Relaxed crystal structures

BaHgO2 (P-31m), relaxed in r2SCAN:
{"group": "P-31m", "cell": {"a": 7.033, "c": 6.012}, "sites": [["Ba", "1a", 0, 0, 0], ["Ba", "2c", "1/3", "2/3", 0], ["Hg", "3g", 0.5, 0, 0.5], ["O", "6k", 0.342, 0, 0.2246]]}

TaO2I (Cmcm), relaxed in r2SCAN:
{"group": "Cmcm", "cell": {"a": 3.848, "b": 21.652, "c": 3.787}, "sites": [["Ta", "4c", 0, 0.0642, 0.25], ["O", "4c", 0, 0.5709, 0.25], ["O", "4c", 0, 0.9694, 0.25], ["I", "4c", 0, 0.8305, 0.25]]}

TaO2Br (Cmcm), relaxed in r2SCAN:
{"group": "Cmcm", "cell": {"a": 3.824, "b": 20.063, "c": 3.706}, "sites": [["Ta", "4c", 0, 0.0708, 0.25], ["O", "4c", 0, 0.5796, 0.25], ["O", "4c", 0, 0.9681, 0.25], ["Br", "4c", 0, 0.8268, 0.25]]}

MgHgO2 (P63/mmc), relaxed in PBEsol:
{"group": "P6_3/mmc", "cell": {"a": 3.2, "c": 11.986}, "sites": [["Mg", "2a", 0, 0, 0], ["Hg", "2c", "1/3", "2/3", 0.25], ["O", "4f", "1/3", "2/3", 0.0856]]}
